Relaxed point defects in Bi2Ti2O7 (Fd-3m)

Each is one defect in a periodic cell, named by the atoms that it adds and removes. Nearby atoms may have rearranged, and its site needn't be the most stable one. Unless it was free, the lattice is the bulk crystal's, which may come from another functional.

Ti in place of one Bi atom (Bi15O56Ti17, charge +1), loosely relaxed in r2SCAN:
88
Lattice="0 10.3219 0 -10.3219 0 0 0 0 10.3219" pbc="T T T"
Ti -5.204 0.067 0.046
Ti -10.241 5.091 0.029
Ti -2.683 2.661 0.063
Bi -2.186 7.647 0.138
Bi -7.523 2.646 0.375
O -1.14 3.707 0.645
O -9.547 0.784 0.784
O -6.49 9.099 0.817
O -5.791 1.448 1.242
O -8.926 4.457 1.22
O -0.717 6.436 1.248
O -3.82 6.567 1.247
O -6.887 6.496 1.314
O -2.013 1.328 1.399
O -3.796 3.389 1.361
O -8.956 8.284 1.407
O -3.984 9.623 1.394
O -6.463 3.853 1.907
O -1.436 8.861 1.94
Bi -0.289 2.339 2.238
Bi -5.286 7.946 2.385
Bi -8.129 10.041 2.418
Ti -7.631 5.251 2.596
Ti -2.599 10.217 2.59
Ti -5.066 2.635 2.656
Ti -0.068 7.656 2.669
Bi -2.807 5.246 2.857
O -9.113 6.329 3.321
O -3.894 1.294 3.451
O -1.275 3.73 3.655
O -1.275 0.752 3.847
O -9.642 9.078 3.761
O -6.631 9.156 3.763
O -8.404 3.904 3.914
O -4.43 3.986 3.859
O -6.482 5.946 3.935
O -1.292 6.889 3.919
O -6.345 1.929 3.953
O -3.352 9.061 3.961
O -8.947 1.229 4.504
O -3.824 6.417 4.519
Bi -10.125 5.076 4.855
Bi -5.257 0.224 4.99
Bi -2.335 2.331 5.133
Ti -7.771 2.565 5.1
Ti -2.654 7.805 5.216
Ti -10.202 10.287 5.206
Ti -5.19 5.191 5.256
Bi -7.491 7.744 5.381
O -1.193 8.95 5.861
O -6.436 3.877 6.005
O -0.73 1.322 6.337
O -9.072 6.418 6.38
O -5.882 6.548 6.446
O -9.007 9.48 6.448
O -6.899 1.292 6.46
O -3.882 1.289 6.508
O -9.022 3.357 6.452
O -3.965 4.464 6.563
O -1.86 6.489 6.554
O -3.79 8.465 6.572
O -1.387 3.792 7.011
O -6.469 8.991 7.016
Bi -0.167 7.747 7.475
Bi -5.146 2.801 7.612
Ti -7.572 0.045 7.737
Ti -0.093 2.615 7.675
Bi -8 4.949 7.785
Ti -2.523 5.17 7.758
Ti -5.08 7.758 7.805
Bi -2.812 0 8.014
O -9.048 1.252 8.248
O -3.913 6.421 8.53
O -9.61 3.91 8.922
O -1.116 1.654 9.034
O -4.447 9.137 9.025
O -6.483 0.739 9.096
O -3.33 3.865 9.068
O -1.301 5.89 9.08
O -6.373 7.082 9.134
O -8.543 9.19 9.13
O -6.587 3.802 9.2
O -0.999 9.249 9.181
Ti -10.046 0.261 9.487
O -3.789 1.258 9.595
O -8.977 6.427 9.551
Bi -5.147 5.414 10.171
Ti -7.849 7.75 10.233

Bi in place of one O atom (Bi17O55Ti16, charge +1), loosely relaxed in r2SCAN:
88
Lattice="0 10.3219 0 -10.3219 0 0 0 0 10.3219" pbc="T T T"
Bi -6.057 2.524 0.042
Ti -2.54 2.567 0.007
Ti -0.126 5.322 0.041
Bi -8.933 2.498 0.101
Ti -5.07 9.993 0.062
Bi -2.465 7.791 0.259
Bi -10.153 10.018 0.322
O -1.361 3.94 0.7
O -6.403 8.907 0.829
O -9.012 4.527 1.153
O -6.98 6.383 1.248
O -3.948 6.376 1.18
O -0.818 6.477 1.321
O -3.738 9.405 1.325
O -1.75 1.269 1.361
O -3.799 3.153 1.442
O -9.024 8.376 1.357
O -5.658 0.993 1.562
O -1.215 8.984 1.867
O -6.401 3.709 1.997
Bi -2.668 4.877 2.364
Ti -7.721 4.993 2.472
Bi -7.527 0.223 2.573
Bi -5.408 7.487 2.566
Ti -2.572 10.307 2.606
Bi -0.048 2.119 2.78
Ti -10.24 7.705 2.756
Ti -5.042 2.55 2.881
O -9.057 6.312 3.246
O -3.768 1.233 3.488
O -1.292 3.722 3.705
O -1.159 0.546 3.824
O -8.511 3.796 3.808
O -6.427 5.82 3.761
O -6.458 1.765 3.914
O -1.238 6.939 3.939
O -6.402 9.01 3.904
O -3.231 9.049 3.937
O -4.309 3.857 3.953
O -9.532 8.921 4.004
O -3.918 6.463 4.406
O -9 1.203 4.455
Bi -10.167 5.147 4.81
Ti -2.594 7.619 5.098
Bi -4.844 10.136 5.113
Ti -7.82 2.539 5.166
Ti -5.25 5.31 5.153
Bi -2.614 2.784 5.341
Ti -0.025 10.213 5.272
Bi -7.799 8.039 5.412
O -6.466 3.864 5.737
O -1.274 8.97 5.934
O -9.352 6.63 6.248
O -0.792 1.318 6.367
O -9.107 3.384 6.378
O -5.951 6.543 6.369
O -3.923 8.489 6.4
O -3.909 1.365 6.521
O -3.959 4.391 6.457
O -2.002 6.501 6.539
O -9.013 9.604 6.54
O -7.072 1.416 6.565
O -1.422 3.873 6.946
O -6.481 9.097 7.034
Bi -5.428 2.81 7.335
Ti -0.106 2.579 7.571
Bi -0.418 7.699 7.58
Ti -5.178 7.808 7.622
Ti -2.664 5.111 7.84
Bi -8.244 5.203 7.8
Ti -7.74 0.105 7.882
Bi -2.667 0.219 8.066
O -9.08 1.374 8.378
O -4.041 6.375 8.376
O -6.73 4.106 8.739
O -1.389 1.915 8.94
O -9.802 4.026 8.869
O -1.404 5.983 9.048
O -6.503 7.102 9.005
O -4.321 8.936 9.042
O -6.364 0.578 9.143
O -3.352 3.884 9.103
O -8.453 9.165 9.216
O -1.258 9.198 9.198
O -9.098 6.496 9.558
O -3.785 1.144 9.766
Bi -5.288 5.506 9.941
Ti -7.804 7.746 10.293

Bi in place of one O atom (Bi17O55Ti16, charge +3), loosely relaxed in r2SCAN:
88
Lattice="0 10.3219 0 -10.3219 0 0 0 0 10.3219" pbc="T T T"
Ti -2.464 2.552 0.025
Bi -10.086 10.106 0.048
Bi -8.626 2.588 0.053
Ti -0.128 5.284 0.101
Ti -5.13 9.962 0.085
Bi -2.457 7.81 0.3
O -1.325 3.872 0.8
O -6.427 8.878 0.834
O -9.016 4.477 1.194
O -3.988 6.464 1.246
O -6.979 6.39 1.258
O -0.838 6.459 1.33
O -9.084 8.414 1.286
O -3.783 9.404 1.33
O -1.806 1.284 1.399
O -5.727 1.044 1.51
O -3.847 3.142 1.452
O -1.264 8.974 1.866
O -6.452 3.648 1.967
Bi -2.764 4.896 2.428
Ti -7.679 4.977 2.492
Bi -7.578 0.333 2.644
Bi -5.458 7.532 2.551
Ti -2.563 10.249 2.625
Bi -0.186 2.219 2.661
Ti -10.234 7.745 2.689
Ti -5.054 2.519 2.931
O -9.055 6.338 3.215
O -3.828 1.185 3.493
O -1.295 3.73 3.688
O -6.583 9.228 3.727
O -1.185 0.6 3.83
O -8.516 3.841 3.846
O -6.41 5.814 3.753
O -6.483 1.744 3.946
O -1.227 6.938 3.928
O -3.23 9.026 3.95
O -4.301 3.847 3.952
O -9.535 8.949 3.964
O -9.02 1.229 4.415
O -3.888 6.431 4.4
Bi -10.183 5.25 4.767
Ti -2.577 7.587 5.114
Bi -4.836 10.136 5.09
Ti -7.912 2.58 5.174
Ti -5.239 5.309 5.156
Ti -0.035 10.219 5.241
Bi -2.562 2.767 5.404
Bi -7.824 8.084 5.37
O -6.482 3.863 5.711
O -1.25 8.943 5.93
O -9.275 6.678 6.212
O -3.927 1.324 6.44
O -0.789 1.282 6.401
O -9.129 3.334 6.449
O -5.925 6.545 6.36
O -3.882 8.489 6.419
O -3.944 4.369 6.464
O -1.955 6.449 6.533
O -8.994 9.612 6.5
O -7.125 1.431 6.589
O -6.464 9.109 7.024
O -1.422 3.793 7.067
Bi -5.45 2.817 7.275
Ti -0.111 2.486 7.633
Bi -0.389 7.675 7.557
Ti -5.169 7.794 7.599
Ti -7.662 0.105 7.85
Bi -8.272 5.162 7.807
Ti -2.657 5.085 7.887
Bi -2.775 0.157 8.072
O -4.011 6.395 8.393
O -9.124 1.275 8.509
O -6.611 4.209 8.646
O -1.368 1.81 9.019
O -9.707 3.869 9.015
O -6.51 7.136 8.99
O -4.341 8.973 9.03
O -1.344 5.887 9.05
O -6.399 0.617 9.175
O -3.327 3.864 9.156
O -8.477 9.121 9.163
O -1.258 9.199 9.163
O -9.08 6.426 9.596
O -3.821 1.16 9.792
Bi -5.321 5.589 9.938
Bi -5.671 2.59 10.315
Ti -7.845 7.727 10.297

Bi in place of one O atom (Bi17O55Ti16, charge +5), loosely relaxed in r2SCAN:
88
Lattice="0 10.3219 0 -10.3219 0 0 0 0 10.3219" pbc="T T T"
Bi -10.263 2.526 0.023
Ti -5.072 10.122 0.023
Bi -2.53 7.939 0.247
Bi -9.917 9.826 0.317
Bi -7.23 2.216 0.373
O -1.431 4.028 0.539
O -6.321 8.909 0.72
O -1.871 1.437 1.235
O -9.11 4.447 1.166
O -3.696 9.615 1.221
O -5.596 1.233 1.306
O -3.92 3.418 1.309
O -6.95 6.327 1.251
O -3.895 6.386 1.278
O -0.862 6.52 1.311
O -8.959 8.215 1.335
O -1.175 9.042 1.817
O -6.553 3.638 1.936
Ti -7.824 5.009 2.424
Bi -2.588 4.971 2.393
Ti -2.447 0.159 2.488
Bi -5.403 7.384 2.616
Ti -5.092 2.569 2.731
Ti -10.25 7.664 2.742
Bi -7.763 0.004 2.985
Bi -10.105 2.298 3.069
O -9.076 6.293 3.286
O -3.779 1.291 3.365
O -1.097 0.687 3.789
O -1.138 3.683 3.798
O -6.446 5.77 3.764
O -6.424 1.718 3.898
O -8.545 3.77 3.869
O -4.328 3.868 3.857
O -1.218 6.953 3.928
O -9.464 9.023 3.881
O -3.167 9.101 3.853
O -6.489 9.041 3.964
O -3.924 6.487 4.307
O -8.916 1.184 4.553
Bi -10.15 5.203 4.965
Ti -2.642 7.682 5.024
Bi -4.726 10.203 4.999
Ti -5.231 5.255 5.156
Ti -7.566 2.6 5.251
Bi -2.739 2.853 5.29
Ti -0.064 10.169 5.252
Bi -7.63 7.869 5.604
O -6.363 3.834 5.87
O -1.276 8.973 5.901
O -3.837 4.513 6.347
O -5.897 6.546 6.347
O -3.915 8.487 6.335
O -0.793 1.265 6.385
O -9.009 3.395 6.389
O -3.817 1.277 6.539
O -1.901 6.521 6.46
O -9.05 9.546 6.539
O -7.056 1.363 6.603
O -9.073 6.395 6.592
O -1.354 3.902 6.83
O -6.521 9.028 7.128
Ti -0.059 2.647 7.382
Bi -0.305 7.66 7.61
Ti -2.646 5.238 7.666
Ti -5.091 7.842 7.663
Ti -7.904 0.086 7.847
Bi -5.397 2.374 7.758
Bi -2.458 0.225 7.948
Bi -8.006 5.049 7.999
O -3.955 6.424 8.384
O -9.158 1.351 8.458
O -1.447 2.052 8.876
O -9.811 4.014 8.857
O -3.476 3.939 8.986
O -1.331 6.069 8.974
O -6.433 6.927 8.978
O -4.294 9.025 8.991
O -6.431 0.762 9.112
O -8.403 9.101 9.21
O -6.601 3.625 9.309
O -1.047 9.16 9.3
O -3.883 1.275 9.446
O -9.003 6.455 9.507
Bi -5.09 5.301 10.012
Ti -2.917 2.662 10.248
Ti -0.098 5.503 10.302
Ti -7.567 7.668 10.273

Bi in place of one O atom (Bi17O55Ti16, charge +2, atomic moments summing to 0.7 μB), loosely relaxed in r2SCAN:
88
Lattice="0 10.3219 0 -10.3219 0 0 0 0 10.3219" pbc="T T T"
Bi -6.021 2.54 0.034
Ti -2.539 2.574 0.004
Ti -5.076 9.991 0.048
Bi -8.921 2.536 0.058
Ti -0.129 5.328 0.053
Bi -2.476 7.8 0.263
Bi -10.122 9.999 0.283
O -1.35 3.928 0.718
O -6.41 8.912 0.837
O -9.006 4.525 1.152
O -3.949 6.397 1.219
O -6.969 6.384 1.254
O -0.84 6.468 1.327
O -9.045 8.35 1.342
O -3.747 9.401 1.32
O -1.781 1.286 1.386
O -3.811 3.169 1.449
O -5.658 1.005 1.553
O -1.223 8.985 1.856
O -6.425 3.686 2
Bi -2.663 4.89 2.37
Ti -7.718 4.99 2.479
Bi -7.478 0.25 2.587
Bi -5.419 7.484 2.565
Ti -2.581 10.297 2.602
Bi -0.091 2.122 2.748
Ti -10.252 7.702 2.752
Ti -5.024 2.562 2.885
O -9.067 6.31 3.245
O -3.781 1.227 3.504
O -1.261 3.67 3.679
O -1.17 0.557 3.828
O -8.516 3.801 3.816
O -6.432 5.821 3.766
O -6.484 9.12 3.813
O -6.458 1.751 3.918
O -1.247 6.924 3.935
O -3.239 9.045 3.937
O -4.297 3.86 3.959
O -9.541 8.918 4.002
O -3.925 6.462 4.408
O -9.012 1.208 4.458
Bi -10.163 5.148 4.808
Ti -2.601 7.613 5.101
Bi -4.837 10.14 5.119
Ti -7.838 2.54 5.164
Ti -5.253 5.309 5.156
Ti -0.03 10.216 5.262
Bi -2.614 2.787 5.359
Bi -7.816 8.059 5.39
O -6.464 3.854 5.729
O -1.277 8.967 5.933
O -9.33 6.648 6.227
O -0.801 1.305 6.383
O -9.112 3.382 6.386
O -5.955 6.531 6.38
O -3.924 8.479 6.399
O -3.895 1.343 6.5
O -3.96 4.385 6.466
O -1.993 6.491 6.535
O -9.019 9.59 6.538
O -7.087 1.412 6.57
O -1.414 3.862 6.968
O -6.485 9.094 7.038
Bi -5.429 2.801 7.321
Ti -0.104 2.568 7.568
Bi -0.413 7.694 7.568
Ti -5.182 7.803 7.614
Ti -2.659 5.112 7.842
Bi -8.233 5.219 7.809
Ti -7.729 0.102 7.873
Bi -2.661 0.226 8.075
O -9.087 1.364 8.399
O -4.026 6.385 8.385
O -6.684 4.133 8.712
O -9.753 3.984 8.908
O -1.385 1.908 8.956
O -1.379 5.956 9.042
O -6.504 7.097 9.004
O -4.32 8.939 9.04
O -3.349 3.891 9.117
O -6.38 0.584 9.151
O -8.463 9.161 9.222
O -1.224 9.208 9.222
O -9.091 6.483 9.562
O -3.791 1.147 9.767
Bi -5.269 5.515 9.945
Ti -7.798 7.735 10.301

Bi in place of one O atom (Bi17O55Ti16, charge +4, atomic moments summing to 0.7 μB), loosely relaxed in r2SCAN:
88
Lattice="0 10.3219 0 -10.3219 0 0 0 0 10.3219" pbc="T T T"
Bi -10.265 2.534 0.03
Ti -5.08 10.129 0.029
Bi -2.533 7.943 0.227
Bi -9.924 9.829 0.324
Bi -7.243 2.225 0.379
O -1.434 4.031 0.537
O -6.323 8.91 0.724
O -1.858 1.432 1.233
O -9.112 4.438 1.168
O -3.697 9.614 1.217
O -5.624 1.214 1.326
O -3.914 3.404 1.31
O -6.966 6.327 1.251
O -3.877 6.386 1.255
O -0.849 6.517 1.308
O -8.946 8.232 1.351
O -1.178 9.038 1.82
O -6.543 3.651 1.928
Ti -7.827 5.01 2.427
Bi -2.56 4.977 2.383
Ti -2.447 0.157 2.486
Bi -5.39 7.385 2.619
Ti -5.089 2.576 2.73
Ti -10.254 7.669 2.74
Bi -7.754 10.315 2.979
Bi -10.101 2.285 3.086
O -3.777 1.292 3.345
O -9.082 6.294 3.282
O -1.108 0.658 3.795
O -1.191 3.736 3.801
O -6.446 5.769 3.768
O -3.175 9.094 3.85
O -6.419 1.754 3.9
O -8.514 3.777 3.87
O -4.345 3.87 3.865
O -1.226 6.958 3.923
O -9.488 9.014 3.89
O -6.4 8.952 4
O -3.93 6.49 4.319
O -8.911 1.175 4.555
Bi -10.164 5.196 4.955
Ti -2.644 7.683 5.026
Bi -4.74 10.197 4.997
Ti -7.563 2.601 5.244
Ti -5.236 5.253 5.159
Bi -2.74 2.866 5.273
Ti -0.063 10.161 5.254
Bi -7.621 7.87 5.587
O -6.37 3.841 5.89
O -1.285 8.976 5.91
O -3.836 4.517 6.347
O -3.919 8.49 6.337
O -0.788 1.264 6.387
O -9.011 3.389 6.389
O -5.907 6.542 6.354
O -3.813 1.286 6.544
O -1.905 6.521 6.458
O -9.053 9.548 6.543
O -7.052 1.363 6.599
O -9.091 6.384 6.585
O -1.356 3.899 6.837
O -6.518 9.03 7.121
Ti -0.059 2.642 7.389
Bi -0.306 7.672 7.611
Ti -2.643 5.236 7.668
Ti -5.098 7.847 7.667
Ti -7.903 0.085 7.85
Bi -5.395 2.375 7.756
Bi -2.458 0.223 7.942
Bi -7.999 5.049 7.982
O -3.954 6.426 8.378
O -9.154 1.351 8.457
O -1.447 2.055 8.875
O -9.806 4.019 8.856
O -3.468 3.941 8.989
O -1.325 6.062 8.969
O -6.429 6.937 8.984
O -4.306 9.024 8.996
O -6.432 0.753 9.11
O -8.39 9.103 9.209
O -6.591 3.651 9.28
O -1.071 9.157 9.266
O -3.885 1.272 9.465
O -9 6.459 9.511
Bi -5.091 5.304 10.009
Ti -2.91 2.661 10.247
Ti -0.09 5.499 10.295
Ti -7.567 7.669 10.285

Bi in place of one Ti atom (Bi17O56Ti15, charge +1), loosely relaxed in r2SCAN:
88
Lattice="0 10.3219 0 -10.3219 0 0 0 0 10.3219" pbc="T T T"
Ti -5.142 0.022 0.036
Ti -0.051 5.158 0.071
Bi -7.713 2.798 0.284
Bi -2.503 7.929 0.283
O -1.303 3.922 0.783
O -6.456 9.07 0.78
O -5.925 1.346 1.224
O -3.907 6.394 1.196
O -0.74 6.527 1.239
O -3.802 9.6 1.223
O -9.066 1.306 1.3
O -1.788 1.344 1.33
O -3.853 3.329 1.297
O -8.996 4.461 1.258
O -8.979 8.492 1.34
O -7.035 6.498 1.362
O -6.535 3.832 1.892
O -1.344 9.009 1.864
Bi -2.684 4.93 2.414
Bi -7.874 10.089 2.447
Ti -5.209 2.583 2.505
Bi -5.353 7.555 2.504
Ti -2.575 0.051 2.587
Ti -7.837 5.161 2.638
Ti -10.3 7.796 2.558
Bi -0.15 2.379 2.7
O -3.963 1.226 3.212
O -9.147 6.396 3.297
O -1.268 0.781 3.846
O -4.325 3.862 3.757
O -6.479 6 3.808
O -6.48 8.979 3.835
O -9.586 9.111 3.813
O -6.383 1.893 3.928
O -8.409 3.912 3.941
O -1.334 3.887 3.899
O -1.234 7.099 3.918
O -3.3 9.132 3.91
O -3.865 6.558 4.287
O -9.078 1.337 4.433
Bi -5.085 0.162 4.821
Bi -0.106 5.468 4.983
Ti -7.791 2.522 5.097
Ti -2.586 7.805 5.094
Bi -5.133 5.149 5.199
Ti -10.314 10.295 5.213
Bi -7.657 7.885 5.424
Bi -2.382 2.642 5.471
O -1.343 9.108 5.889
O -6.489 3.807 6.053
O -3.871 1.202 6.384
O -1.869 6.416 6.367
O -9.003 9.574 6.412
O -7.005 1.268 6.481
O -0.719 1.31 6.458
O -8.958 3.261 6.543
O -3.751 4.271 6.49
O -9.045 6.433 6.462
O -6.021 6.526 6.495
O -3.824 8.438 6.498
O -1.275 3.83 7.036
O -6.513 8.958 7.036
Bi -2.655 10.042 7.568
Bi -7.899 4.888 7.665
Ti -2.46 5.239 7.728
Bi -5.35 2.265 7.752
Ti -10.273 2.59 7.769
Ti -5.15 7.813 7.806
Ti -7.752 10.313 7.769
Bi -10.156 7.631 8.031
O -3.916 6.373 8.35
O -9.087 1.209 8.492
O -6.403 0.647 8.97
O -6.462 3.767 9.001
O -9.559 3.885 9.04
O -1.186 5.919 8.964
O -8.497 8.996 9.031
O -4.384 9.069 9.003
O -1.23 1.874 9.101
O -3.225 3.956 9.091
O -6.332 7.039 9.142
O -1.293 9.012 9.054
O -3.901 1.342 9.615
O -9.018 6.483 9.609
Bi -4.965 5.22 9.953
Bi -0.024 0.251 10.116
Ti -2.617 2.576 10.245
Ti -7.677 7.69 10.319

Bi in place of one Ti atom (Bi17O56Ti15, charge -1), loosely relaxed in r2SCAN:
88
Lattice="0 10.3219 0 -10.3219 0 0 0 0 10.3219" pbc="T T T"
Ti -5.205 0.05 0.049
Ti -2.553 2.625 0.018
Ti -10.294 5.134 0.041
Ti -7.668 7.741 0.023
Bi -7.59 2.808 0.311
Bi -2.461 7.911 0.331
O -1.183 3.849 0.756
O -6.476 9.138 0.759
O -3.947 6.406 1.148
O -5.836 1.419 1.179
O -8.922 4.504 1.204
O -0.706 6.541 1.188
O -3.786 9.625 1.201
O -3.81 3.278 1.308
O -7.062 6.523 1.345
O -8.99 8.563 1.343
O -8.977 1.382 1.355
O -1.762 1.353 1.364
O -6.48 3.864 1.896
O -1.369 8.965 1.934
Bi -2.77 5.005 2.5
Bi -5.337 7.563 2.517
Ti -2.571 0.056 2.574
Ti -5.147 2.623 2.614
Ti -10.281 7.736 2.565
Bi -7.94 10.145 2.638
Bi -0.168 2.416 2.667
Ti -7.751 5.196 2.674
O -3.938 1.236 3.26
O -9.126 6.379 3.285
O -1.236 0.757 3.835
O -4.317 3.898 3.753
O -6.465 6.041 3.809
O -9.573 9.083 3.822
O -6.386 1.866 3.902
O -8.421 3.893 3.896
O -1.413 3.864 3.902
O -3.701 6.637 3.869
O -1.167 7.052 3.912
O -6.485 8.952 3.891
O -3.306 9.201 3.934
O -9.04 1.275 4.402
Bi -5.021 0.036 4.874
Bi -0.168 5.408 4.988
Ti -7.795 2.531 5.054
Ti -2.613 7.785 5.073
Ti -0.067 10.232 5.248
Bi -4.977 5.328 5.387
Bi -7.74 7.864 5.44
Bi -2.409 2.543 5.454
O -1.328 8.992 5.826
O -6.502 3.797 6.037
O -2.064 6.236 6.219
O -4.047 8.178 6.266
O -3.886 1.105 6.45
O -7.04 1.274 6.452
O -0.738 1.26 6.464
O -9.004 3.217 6.477
O -9.216 6.463 6.458
O -9.042 9.564 6.451
O -3.738 3.88 6.697
O -6.424 6.548 6.712
O -1.227 3.818 6.972
O -6.499 9.043 6.987
Bi -5.386 2.414 7.582
Bi -7.902 4.924 7.558
Ti -7.705 0.028 7.736
Ti -2.476 5.112 7.731
Ti -5.192 7.828 7.746
Ti -10.258 2.589 7.76
Bi -2.671 0.083 8.016
Bi -10.213 7.657 8.035
O -4.024 6.268 8.175
O -9.049 1.245 8.477
O -6.482 3.861 8.947
O -1.206 5.927 8.903
O -4.362 9.083 8.92
O -6.417 0.646 8.986
O -9.64 3.873 9.013
O -1.259 1.777 9.055
O -8.53 9.045 9.05
O -3.147 4.027 9.219
O -6.266 7.139 9.244
O -1.252 9.079 9.194
O -3.793 1.296 9.551
O -9.007 6.514 9.552
Bi -4.997 5.279 9.912
Bi -10.113 0.176 10.123

Bi in place of one Ti atom (Bi17O56Ti15, charge +2, atomic moments summing to 0.9 μB), loosely relaxed in r2SCAN:
88
Lattice="0 10.3219 0 -10.3219 0 0 0 0 10.3219" pbc="T T T"
Ti -5.142 0.019 0.032
Ti -0.054 5.17 0.099
Bi -7.739 2.812 0.281
Bi -2.506 7.93 0.28
O -1.307 3.923 0.796
O -6.457 9.071 0.779
O -5.964 1.355 1.19
O -3.899 6.362 1.194
O -3.807 9.583 1.22
O -9.102 1.322 1.307
O -1.789 1.344 1.343
O -3.87 3.34 1.279
O -9.012 4.478 1.283
O -0.739 6.541 1.25
O -8.983 8.51 1.335
O -7.039 6.51 1.372
O -6.551 3.841 1.876
O -1.347 9.02 1.856
Bi -2.727 4.916 2.43
Bi -7.871 10.105 2.435
Ti -5.239 2.58 2.484
Bi -5.354 7.57 2.48
Ti -2.59 0.044 2.588
Ti -7.835 5.175 2.648
Ti -10.3 7.804 2.552
Bi -0.195 2.385 2.673
O -4.014 1.196 3.159
O -9.134 6.427 3.309
O -4.357 3.862 3.721
O -6.466 6.013 3.814
O -6.474 8.993 3.821
O -9.6 9.15 3.8
O -1.319 0.827 3.884
O -6.405 1.885 3.91
O -1.22 7.134 3.932
O -3.31 9.131 3.914
O -1.449 3.824 3.985
O -8.391 3.939 3.969
O -3.834 6.534 4.282
O -9.103 1.359 4.437
Bi -5.107 0.178 4.796
Bi -0.114 5.498 4.983
Ti -7.812 2.526 5.095
Ti -2.59 7.815 5.099
Bi -5.108 5.136 5.199
Ti -10.303 10.279 5.205
Bi -7.635 7.874 5.406
Bi -2.273 2.638 5.568
O -1.355 9.129 5.904
O -6.456 3.791 6.069
O -3.78 1.278 6.242
O -3.687 4.24 6.449
O -9.054 6.414 6.443
O -1.835 6.425 6.378
O -9.01 9.572 6.407
O -7.004 1.259 6.47
O -0.706 1.332 6.48
O -6.025 6.506 6.487
O -3.824 8.422 6.506
O -8.928 3.267 6.571
O -6.518 8.936 7.032
O -1.228 3.845 7.074
Bi -2.675 10.017 7.583
Bi -5.363 2.249 7.727
Bi -7.85 4.905 7.658
Ti -2.445 5.255 7.739
Ti -10.213 2.599 7.836
Ti -5.162 7.794 7.816
Ti -7.738 10.293 7.762
Bi -10.157 7.629 8.028
O -3.929 6.342 8.335
O -9.066 1.206 8.517
O -6.386 0.624 8.948
O -6.441 3.702 8.968
O -1.194 5.93 8.981
O -8.5 8.995 9.025
O -4.39 9.048 9.007
O -1.318 9.015 9.021
O -1.209 1.875 9.121
O -9.536 3.898 9.066
O -3.221 3.947 9.081
O -6.341 7.021 9.138
O -3.887 1.329 9.622
O -9.029 6.491 9.619
Bi -4.965 5.18 9.951
Bi -0.03 0.225 10.124
Ti -2.613 2.572 10.241
Ti -7.684 7.687 10.318

One Ti vacancy (Bi16O56Ti15, charge -4), loosely relaxed in r2SCAN:
87
Lattice="0 10.3218 0 -10.3218 0 0 0 0 10.3218" pbc="T T T"
Ti -2.674 2.668 0.044
Ti -5.138 10.238 0.004
Ti -7.668 7.727 0.058
Bi -7.349 2.429 0.15
Bi -2.388 7.919 0.261
O -1.25 3.897 0.694
O -6.342 8.962 0.722
O -0.716 6.602 1.147
O -5.799 1.338 1.245
O -3.733 9.634 1.165
O -8.906 1.29 1.32
O -3.933 3.404 1.265
O -9.095 4.476 1.319
O -6.989 6.42 1.302
O -3.79 6.527 1.279
O -8.982 8.513 1.317
O -1.86 1.457 1.374
O -1.284 9.066 1.81
O -6.522 3.794 1.957
Bi -0.099 2.786 2.22
Ti -2.5 0.098 2.57
Ti -7.748 5.128 2.593
Bi -5.378 7.525 2.595
Ti -10.302 7.671 2.643
Ti -5.139 2.61 2.691
Bi -2.797 5.127 2.757
Bi -7.995 0.01 2.952
O -3.964 1.162 3.273
O -9.156 6.372 3.301
O -4.162 3.715 3.827
O -1.238 3.852 3.818
O -6.64 6.127 3.807
O -1.342 7.024 3.781
O -9.624 9.059 3.835
O -1.285 0.688 3.875
O -6.446 1.864 3.921
O -8.473 3.885 3.933
O -6.438 8.99 3.934
O -3.315 9.094 3.853
O -3.874 6.498 4.132
O -8.99 1.183 4.535
Ti -2.692 7.643 4.987
Bi -4.888 10.202 4.985
Ti -0.108 0.024 5.248
Ti -7.688 2.592 5.209
Bi -10.119 4.881 5.171
Bi -2.575 2.718 5.31
Bi -7.575 7.554 5.272
O -1.314 8.946 5.828
O -6.651 3.797 6.173
O -4.026 8.388 6.268
O -3.824 1.229 6.426
O -9.184 3.208 6.356
O -1.967 6.465 6.395
O -0.841 1.24 6.51
O -7.057 1.268 6.5
O -9.066 6.355 6.51
O -3.786 4.085 6.611
O -6.203 6.528 6.598
O -9.156 9.562 6.564
O -1.252 3.904 6.892
O -6.516 9.046 7.019
Bi -0.315 7.735 7.429
Bi -5.362 2.62 7.472
Ti -2.596 5.132 7.651
Ti -5.159 7.784 7.652
Ti -7.758 10.285 7.687
Ti -10.277 2.588 7.829
Bi -7.629 5.336 7.89
Bi -2.572 0.275 8.011
O -3.957 6.397 8.337
O -9.103 1.251 8.522
O -1.248 5.921 8.913
O -4.474 9.103 8.918
O -1.389 1.936 8.984
O -9.658 3.912 8.974
O -1.172 9.08 9.014
O -6.512 0.756 9.1
O -6.277 3.873 9.072
O -6.402 6.979 9.094
O -8.403 9.059 9.122
O -3.24 4.049 9.167
O -3.825 1.318 9.583
O -8.943 6.434 9.626
Bi -4.892 5.287 10.075
Ti -10.316 5.265 10.208
Bi -9.946 10.144 10.242
